Orthorhombic ZrAgGa from first principles

This crystal was modelled from ScAgGa (Imm2; itself a constructed crystal) by replacing Sc by Zr.

Method
r2SCAN: meta-GGA DFT (our DFT code), gave the structure
HSE06: hybrid DFT (our DFT code), relaxed for itself

Computing times, on virtual CPUs of a shared AMD EPYC server
Method | k-points | One run
r2SCAN (our DFT code) | 10×10×10 | 2 min on 1 CPU
r2SCAN+SOC (our DFT code) | 10×10×10 | 84 s on 4 CPUs
MS-B86bl (VASP) | 10×10×10 | not given
HSE03 (our DFT code) | 8×8×8 | 50 s on 8 CPUs
HSE06 (our DFT code) | 8×8×8 | 50 s on 8 CPUs
One run is the wall time to compute the 6-atom cell from scratch, at fixed geometry with those k-points, plus any analysis of its bands, orbitals and charges, which differs between methods.

To within 0.02 Å, the relaxed crystal has the higher symmetry P-6m2. In a test of crystals so near a higher symmetry, about one in twenty had stopped over 1 meV per atom short of its minimum. The plasma energy is the unscreened one, from the bands' slopes on the Fermi surface, which was sampled on a fine grid of its own, and not on the k-mesh. It is not the plasmon's energy, which is shifted by transitions between bands. Among metals that have been measured, Drude fits to optical data mostly come within 10% of such values for simple and noble metals. They are up to about 40% lower for transition metals and their compounds, and lower still for strongly correlated ones. The mean over directions is a root mean square. The product ρλ of resistivity and mean free path follows from the Fermi surface alone, which was sampled on a fine grid of its own, and not on the k-mesh. It assumes one mean free path λ for all electrons, and gives neither ρ nor λ by itself. The smaller it is, the less resistivity a thin film's or wire's surfaces add. As a guide to real films it is rough: among metals that have been measured, fits to resistivity against thickness match it for some, and are larger for most, at times tenfold. The mean over directions is a harmonic one. HSE06 tends to make a metal's bands too wide and its moments too large, so a GGA is often nearer to measurement.

Structure
data_ZrAgGa
_symmetry_space_group_name_H-M 'Amm2'
_symmetry_Int_Tables_number 38
_cell_length_a 3.14
_cell_length_b 4.49
_cell_length_c 7.772
_cell_angle_alpha 90
_cell_angle_beta 90
_cell_angle_gamma 90
loop_
_atom_site_label
_atom_site_fract_x
_atom_site_fract_y
_atom_site_fract_z
Zr1 0 0 0.0217
Ga1 0.5 0 0.6885
Ag1 0.5 0 0.355

Properties
Property | r2SCAN | HSE06
Formation energy (eV/atom) | −0.366 | −0.366
Volume per atom (Å³) | 18.26 | 18.35
Drude plasma energy (mean over directions), in eV | 4.03 | n/a
Resistivity times mean free path, ρλ (mean over directions), in 10⁻¹⁶ Ω m² | 14.4 | n/a

It has no band gap in r2SCAN, and the states at the Fermi level are mainly Zr d. It has none in HSE03 or HSE06 either.

Stability
At 0 K, PBEsol in our DFT code finds an imaginary vibration in a supercell of 192 atoms, which may only come from too few k-points, though HSE06 finds no imaginary vibration at the zone centre.